Relaxed structures: Ti6C5F

In Ti6C5F, one C atom in 20 (site 2 of 3) was replaced by N or O. All runs used one cell of 48 atoms, in which the atoms and the lattice relaxed.

Ti6C5F (C2/m), relaxed in r2SCAN:
{"group": "C2/m", "cell": {"a": 5.362, "b": 9.26, "c": 5.344, "beta": 109.86}, "sites": [["C", "2a", 0, 0, 0], ["C", "4g", 0, 0.3357, 0], ["C", "4h", 0, 0.167, 0.5], ["F", "2d", 0, 0.5, 0.5], ["Ti", "4i", 0.231, 0, 0.769], ["Ti", "8j", 0.2339, 0.1798, 0.242]]}

Ti6C5F (C2/m), relaxed in PBEsol:
{"group": "C2/m", "cell": {"a": 5.319, "b": 9.186, "c": 5.304, "beta": 109.82}, "sites": [["C", "2a", 0, 0, 0], ["C", "4g", 0, 0.3358, 0], ["C", "4h", 0, 0.1669, 0.5], ["F", "2d", 0, 0.5, 0.5], ["Ti", "4i", 0.2322, 0, 0.7674], ["Ti", "8j", 0.2351, 0.1788, 0.242]]}

Ti6C5F (C2/m), relaxed in HISS:
{"group": "C2/m", "cell": {"a": 5.315, "b": 9.18, "c": 5.296, "beta": 109.84}, "sites": [["C", "2a", 0, 0, 0], ["C", "4g", 0, 0.3361, 0], ["C", "4h", 0, 0.1671, 0.5], ["F", "2d", 0, 0.5, 0.5], ["Ti", "4i", 0.2305, 0, 0.7694], ["Ti", "8j", 0.2333, 0.1803, 0.2416]]}

Ti6C5F (C2/m), relaxed in HSE06:
{"group": "C2/m", "cell": {"a": 5.335, "b": 9.213, "c": 5.317, "beta": 109.86}, "sites": [["C", "2a", 0, 0, 0], ["C", "4g", 0, 0.336, 0], ["C", "4h", 0, 0.1671, 0.5], ["F", "2d", 0, 0.5, 0.5], ["Ti", "4i", 0.2306, 0, 0.7692], ["Ti", "8j", 0.2335, 0.1801, 0.2417]]}

N substituting for C (site 2 of 3) in Ti6C5F (C2/m), 1 in 20, relaxed in r2SCAN:
48
Lattice="4.4897 4.6257 -5.0261 4.4897 -4.6257 -5.0261 -6.2283 4.6257 -5.0141" pbc="T T T"
C 1.848 3.08 -12.555
Ti 2.81 1.666 -11.261
Ti 0.128 2.96 -11.259
Ti 0.134 6.306 -11.251
Ti 2.596 4.629 -11.201
C 0.941 1.512 -10.043
C 6.3 1.518 -10.049
C 3.621 3.108 -10.045
C 0.941 4.636 -10.043
C -1.735 6.146 -10.04
C -1.737 9.248 -10.038
Ti 1.973 0.001 -8.892
Ti 7.319 0 -8.89
Ti -0.714 4.629 -8.885
Ti -0.928 1.666 -8.826
Ti 4.438 1.663 -8.831
Ti 1.754 2.96 -8.827
Ti 1.748 6.306 -8.836
Ti -0.943 7.585 -8.817
F 0.041 -0.015 -7.553
C 2.71 -1.545 -7.542
F 5.402 0.01 -7.532
C -2.646 1.55 -7.522
C 2.713 1.539 -7.541
C 0.034 3.08 -7.531
C 5.401 3.081 -7.53
F -2.649 4.611 -7.507
F 2.708 4.636 -7.54
C 0.038 6.175 -7.538
Ti 3.672 -2.963 -6.241
Ti 0.995 -1.662 -6.235
Ti 3.465 -0.002 -6.187
Ti 0.995 1.66 -6.235
Ti -1.665 2.959 -6.243
Ti 3.671 2.959 -6.242
Ti -4.58 4.627 -6.168
Ti 0.791 4.625 -6.183
C 4.489 -1.518 -5.027
C 1.81 -0.001 -5.023
C -0.872 1.52 -5.02
N -3.549 3.102 -5.017
C 1.81 3.105 -5.023
C -0.871 4.623 -5.022
Ti 0.155 -0.002 -3.859
Ti 2.625 -1.662 -3.811
Ti 2.625 1.66 -3.811
Ti -0.05 2.959 -3.804
C 0.907 1.539 -2.506

N substituting for C (site 2 of 3) in Ti6C5F (C2/m), 1 in 20, relaxed in PBEsol:
48
Lattice="4.4528 4.5889 -4.9894 4.4528 -4.5889 -4.9894 -6.178 4.5889 -4.9784" pbc="T T T"
C 1.832 3.057 -12.464
Ti 2.78 1.644 -11.18
Ti 0.12 2.946 -11.178
Ti 0.127 6.247 -11.168
Ti 2.583 4.591 -11.128
C 0.932 1.5 -9.971
C 6.248 1.505 -9.976
C 3.591 3.084 -9.973
C 0.932 4.598 -9.971
C -1.723 6.095 -9.968
C -1.724 9.175 -9.965
Ti 1.946 -0.002 -8.823
Ti 7.25 0 -8.817
Ti -0.915 1.644 -8.761
Ti 4.407 1.64 -8.767
Ti 1.745 2.946 -8.763
Ti -0.718 4.591 -8.813
Ti 1.738 6.247 -8.773
Ti -0.928 7.533 -8.756
C 2.688 -1.532 -7.487
F 0.039 -0.012 -7.495
F 5.357 0.01 -7.477
C -2.625 1.536 -7.469
C 2.69 1.526 -7.486
C 0.033 3.057 -7.477
C 5.355 3.057 -7.476
F -2.626 4.577 -7.457
F 2.686 4.599 -7.486
C 0.037 6.125 -7.483
Ti 3.636 -2.949 -6.196
Ti 0.981 -1.64 -6.19
Ti 3.446 -0.002 -6.15
Ti 0.98 1.638 -6.19
Ti -1.66 2.944 -6.195
Ti 3.634 2.945 -6.197
Ti -4.533 4.587 -6.129
Ti 0.793 4.589 -6.146
C 4.452 -1.505 -4.99
C 1.795 -0.001 -4.987
C -0.865 1.506 -4.984
N -3.52 3.078 -4.981
C 1.795 3.081 -4.987
C -0.864 4.586 -4.986
Ti 2.609 -1.64 -3.783
Ti 0.145 -0.002 -3.823
Ti 2.61 1.638 -3.783
Ti -0.044 2.945 -3.776
C 0.9 1.526 -2.488

N substituting for C (site 2 of 3) in Ti6C5F (C2/m), 1 in 20, relaxed in HISS:
48
Lattice="4.4499 4.585 -4.9807 4.4499 -4.585 -4.9807 -6.1747 4.585 -4.9704" pbc="T T T"
C 1.829 3.052 -12.443
Ti 2.786 1.656 -11.158
Ti 0.128 2.93 -11.158
Ti 0.132 6.252 -11.152
Ti 2.567 4.59 -11.098
C 0.931 1.495 -9.954
C 6.244 1.501 -9.959
C 3.588 3.084 -9.955
C 0.931 4.596 -9.954
C -1.721 6.088 -9.95
Ti 1.96 0.003 -8.813
Ti 7.258 0 -8.812
Ti 4.396 1.653 -8.754
Ti -0.705 4.59 -8.809
Ti 1.73 6.252 -8.756
Ti -0.924 1.656 -8.75
Ti 1.734 2.93 -8.75
Ti -0.941 7.514 -8.738
C 2.684 -1.531 -7.475
F 0.041 -0.018 -7.489
F 5.354 0.011 -7.464
C -2.624 1.536 -7.455
C 2.689 1.526 -7.473
C 0.034 3.052 -7.465
C 5.353 3.054 -7.462
F 2.683 4.596 -7.473
C 0.036 6.121 -7.471
F -2.628 4.567 -7.438
Ti 3.641 -2.932 -6.183
Ti 0.988 -1.652 -6.179
Ti 0.989 1.65 -6.177
Ti -1.646 2.929 -6.188
Ti 3.641 2.929 -6.184
Ti 3.429 -0.002 -6.129
Ti -4.547 4.588 -6.113
Ti 0.779 4.585 -6.125
C 4.45 -1.501 -4.982
C 1.794 -0.001 -4.978
C -0.866 1.503 -4.977
N -3.519 3.077 -4.973
C 1.794 3.082 -4.978
C -6.172 4.582 -4.97
C -0.865 4.582 -4.976
Ti 2.599 -1.652 -3.777
Ti 0.158 -0.002 -3.827
Ti 2.598 1.65 -3.779
Ti -0.054 2.929 -3.772
C 0.899 1.526 -2.483

N substituting for C (site 2 of 3) in Ti6C5F (C2/m), 1 in 20, relaxed in HSE06:
48
Lattice="4.4677 4.6017 -5.0005 4.4677 -4.6017 -5.0005 -6.1968 4.6017 -4.9878" pbc="T T T"
C 1.839 3.064 -12.49
Ti 2.799 1.66 -11.201
Ti 0.13 2.942 -11.2
Ti 0.135 6.275 -11.192
Ti 2.581 4.606 -11.142
C 0.937 1.502 -9.991
C 6.269 1.507 -9.998
C 3.604 3.094 -9.993
C 0.937 4.612 -9.991
C -1.726 6.111 -9.987
C -1.727 9.2 -9.987
Ti 1.967 0.001 -8.847
Ti 7.285 0 -8.845
Ti -0.925 1.66 -8.782
Ti 4.415 1.657 -8.787
Ti 1.744 2.942 -8.783
Ti -0.707 4.606 -8.841
Ti 1.738 6.275 -8.791
Ti -0.941 7.543 -8.772
C 2.696 -1.537 -7.504
F 0.042 -0.017 -7.516
F 5.376 0.01 -7.494
C -2.632 1.542 -7.483
C 2.7 1.531 -7.502
C 0.035 3.064 -7.493
C 5.375 3.065 -7.491
F -2.635 4.585 -7.467
F 2.695 4.612 -7.501
C 0.038 6.143 -7.499
Ti 3.655 -2.945 -6.208
Ti 0.993 -1.656 -6.202
Ti 3.445 -0.002 -6.155
Ti 0.993 1.655 -6.201
Ti -1.653 2.941 -6.211
Ti 3.655 2.941 -6.208
Ti -4.56 4.603 -6.135
Ti 0.785 4.602 -6.15
C 4.467 -1.507 -5.002
C 1.802 -0.001 -4.997
C -0.868 1.51 -4.995
N -3.531 3.088 -4.991
C 1.802 3.092 -4.997
C -0.866 4.599 -4.996
Ti 2.61 -1.656 -3.792
Ti 0.158 -0.002 -3.84
Ti 2.61 1.654 -3.794
Ti -0.052 2.941 -3.786
C 0.903 1.531 -2.493

O substituting for C (site 2 of 3) in Ti6C5F (C2/m), 1 in 20, relaxed in r2SCAN:
48
Lattice="4.4942 4.6273 -5.0242 4.4942 -4.6273 -5.0242 -6.2369 4.6273 -5.0144" pbc="T T T"
C 1.844 3.077 -12.551
Ti 0.13 2.967 -11.256
Ti 0.12 6.28 -11.272
Ti 2.813 1.666 -11.247
Ti 2.597 4.633 -11.195
C 0.94 1.505 -10.041
C 6.306 1.517 -10.046
C 3.624 3.114 -10.044
C 0.94 4.642 -10.041
C -1.74 6.148 -10.034
Ti 2.006 0.036 -8.857
Ti 7.321 0.003 -8.889
Ti -0.716 4.633 -8.887
Ti -0.932 1.666 -8.835
Ti 4.447 1.671 -8.833
Ti 1.75 2.967 -8.826
Ti 1.761 6.28 -8.811
Ti -0.987 7.58 -8.789
F 0.054 -0.039 -7.587
C 2.708 -1.543 -7.546
F 5.421 0.028 -7.518
C 2.721 1.537 -7.542
C -2.651 1.553 -7.516
C 0.036 3.077 -7.531
C 5.409 3.085 -7.522
F -2.667 4.589 -7.471
F 2.696 4.655 -7.549
C 0.037 6.18 -7.542
Ti -1.627 2.953 -6.269
Ti 3.67 -2.957 -6.235
Ti 0.997 -1.663 -6.236
Ti 3.468 -0.005 -6.178
Ti 1 1.66 -6.23
Ti 3.675 2.956 -6.238
Ti 0.796 4.631 -6.179
Ti -4.62 4.663 -6.201
C 4.494 -1.513 -5.024
C 1.811 -0.001 -5.022
C -0.874 1.52 -5.024
O -3.554 3.093 -5.017
C 1.811 3.107 -5.022
C -0.873 4.623 -5.018
C 4.496 4.623 -5.026
Ti 0.155 -0.005 -3.866
Ti 2.626 -1.663 -3.807
Ti 2.623 1.66 -3.813
Ti -0.052 2.956 -3.806
C 0.902 1.537 -2.501

O substituting for C (site 2 of 3) in Ti6C5F (C2/m), 1 in 20, relaxed in PBEsol:
48
Lattice="4.4579 4.5904 -4.9875 4.4579 -4.5904 -4.9875 -6.1866 4.5904 -4.9778" pbc="T T T"
C 1.828 3.055 -12.458
Ti 2.785 1.644 -11.168
Ti 0.122 2.951 -11.174
Ti 0.114 6.225 -11.185
Ti 2.584 4.595 -11.122
C 0.932 1.493 -9.968
C 6.255 1.505 -9.972
C 3.595 3.09 -9.971
C 0.932 4.603 -9.968
C -1.728 6.097 -9.961
Ti 1.978 0.029 -8.792
Ti 7.253 0.003 -8.815
Ti -0.92 1.644 -8.768
Ti 4.416 1.647 -8.767
Ti 1.743 2.951 -8.762
Ti -0.72 4.595 -8.813
Ti 1.75 6.225 -8.75
Ti -0.971 7.527 -8.729
C 2.687 -1.53 -7.49
F 0.049 -0.033 -7.523
F 5.375 0.027 -7.464
C -2.629 1.54 -7.462
C 2.698 1.524 -7.487
C 0.037 3.055 -7.477
C 5.364 3.06 -7.468
F 2.677 4.617 -7.493
C 0.036 6.13 -7.485
F -2.642 4.558 -7.425
Ti 3.635 -2.943 -6.19
Ti 0.983 -1.64 -6.19
Ti 0.985 1.637 -6.186
Ti -1.622 2.937 -6.219
Ti 3.638 2.943 -6.193
Ti -4.571 4.62 -6.156
Ti 3.449 -0.004 -6.142
Ti 0.799 4.593 -6.143
C 4.457 -1.501 -4.987
C 1.797 -0.001 -4.985
C -0.865 1.506 -4.987
O -3.525 3.071 -4.98
C 1.797 3.082 -4.985
C -0.864 4.586 -4.983
C 4.458 4.586 -4.987
Ti 2.61 -1.64 -3.78
Ti 0.145 -0.004 -3.828
Ti 2.608 1.637 -3.784
Ti -0.045 2.943 -3.777
C 0.895 1.524 -2.483

O substituting for C (site 2 of 3) in Ti6C5F (C2/m), 1 in 20, relaxed in HISS:
48
Lattice="4.4559 4.5871 -4.98 4.4559 -4.5871 -4.98 -6.184 4.5871 -4.9705" pbc="T T T"
C 1.825 3.05 -12.441
Ti 0.132 2.938 -11.157
Ti 0.116 6.221 -11.179
Ti 2.792 1.657 -11.145
Ti 2.566 4.597 -11.092
C 0.932 1.486 -9.953
C 6.252 1.498 -9.958
C 3.592 3.093 -9.954
C 0.932 4.602 -9.953
C -1.724 6.092 -9.943
Ti 1.999 0.041 -8.777
Ti 7.264 0.003 -8.815
Ti -0.928 1.657 -8.761
Ti 4.407 1.663 -8.758
Ti -0.703 4.597 -8.814
Ti 1.732 2.938 -8.749
Ti 1.748 6.221 -8.726
Ti -0.987 7.509 -8.707
C 2.685 -1.527 -7.48
F 0.059 -0.047 -7.529
F 5.377 0.031 -7.451
C -2.628 1.539 -7.451
C 2.7 1.524 -7.476
C 0.039 3.05 -7.465
C 5.363 3.06 -7.455
F 2.671 4.618 -7.484
C 0.035 6.126 -7.475
F -2.651 4.54 -7.397
Ti 3.641 -2.924 -6.178
Ti 0.991 -1.653 -6.185
Ti 0.995 1.651 -6.173
Ti -1.605 2.922 -6.218
Ti 3.65 2.926 -6.18
Ti 3.431 -0.007 -6.119
Ti -4.591 4.628 -6.149
Ti 0.783 4.591 -6.12
C 4.456 -1.494 -4.981
C 1.796 0 -4.978
C -0.868 1.505 -4.982
O -3.524 3.065 -4.973
C 1.796 3.085 -4.978
C -0.867 4.583 -4.971
C 4.459 4.583 -4.984
Ti 2.601 -1.653 -3.77
Ti 0.161 -0.007 -3.836
Ti 2.596 1.651 -3.782
Ti -0.059 2.926 -3.775
C 0.892 1.524 -2.479

O substituting for C (site 2 of 3) in Ti6C5F (C2/m), 1 in 20, relaxed in HSE06:
48
Lattice="4.4733 4.6037 -4.9994 4.4733 -4.6037 -4.9994 -6.206 4.6037 -4.9879" pbc="T T T"
C 1.835 3.061 -12.487
Ti 2.804 1.661 -11.188
Ti 0.133 2.95 -11.199
Ti 0.12 6.247 -11.217
Ti 2.581 4.612 -11.136
C 0.937 1.494 -9.99
C 6.277 1.506 -9.996
C 3.607 3.102 -9.993
C 0.937 4.619 -9.99
C -1.729 6.114 -9.981
Ti 2.005 0.038 -8.811
Ti 7.29 0.004 -8.847
Ti -0.929 1.661 -8.793
Ti 4.426 1.666 -8.79
Ti 1.741 2.95 -8.782
Ti -0.707 4.612 -8.845
Ti 1.754 6.247 -8.763
Ti -0.987 7.538 -8.742
F 0.058 -0.045 -7.554
C 2.695 -1.533 -7.508
F 5.398 0.031 -7.48
C -2.636 1.545 -7.478
C 2.71 1.529 -7.505
C 0.04 3.061 -7.494
C 5.385 3.071 -7.484
F 2.682 4.635 -7.512
C 0.037 6.149 -7.503
F -2.657 4.559 -7.427
Ti 3.654 -2.937 -6.202
Ti 0.995 -1.657 -6.206
Ti 0.999 1.655 -6.197
Ti -1.612 2.934 -6.24
Ti 3.662 2.938 -6.204
Ti -4.604 4.642 -6.17
Ti 3.448 -0.006 -6.145
Ti 0.79 4.607 -6.145
C 4.473 -1.502 -5
C 1.803 0 -4.997
C -0.87 1.511 -5
O -3.536 3.074 -4.991
C 1.803 3.094 -4.997
C -0.868 4.6 -4.991
C 4.475 4.6 -5.002
Ti 2.612 -1.657 -3.787
Ti 0.159 -0.006 -3.848
Ti 2.608 1.655 -3.796
Ti -0.055 2.938 -3.789
C 0.897 1.529 -2.488
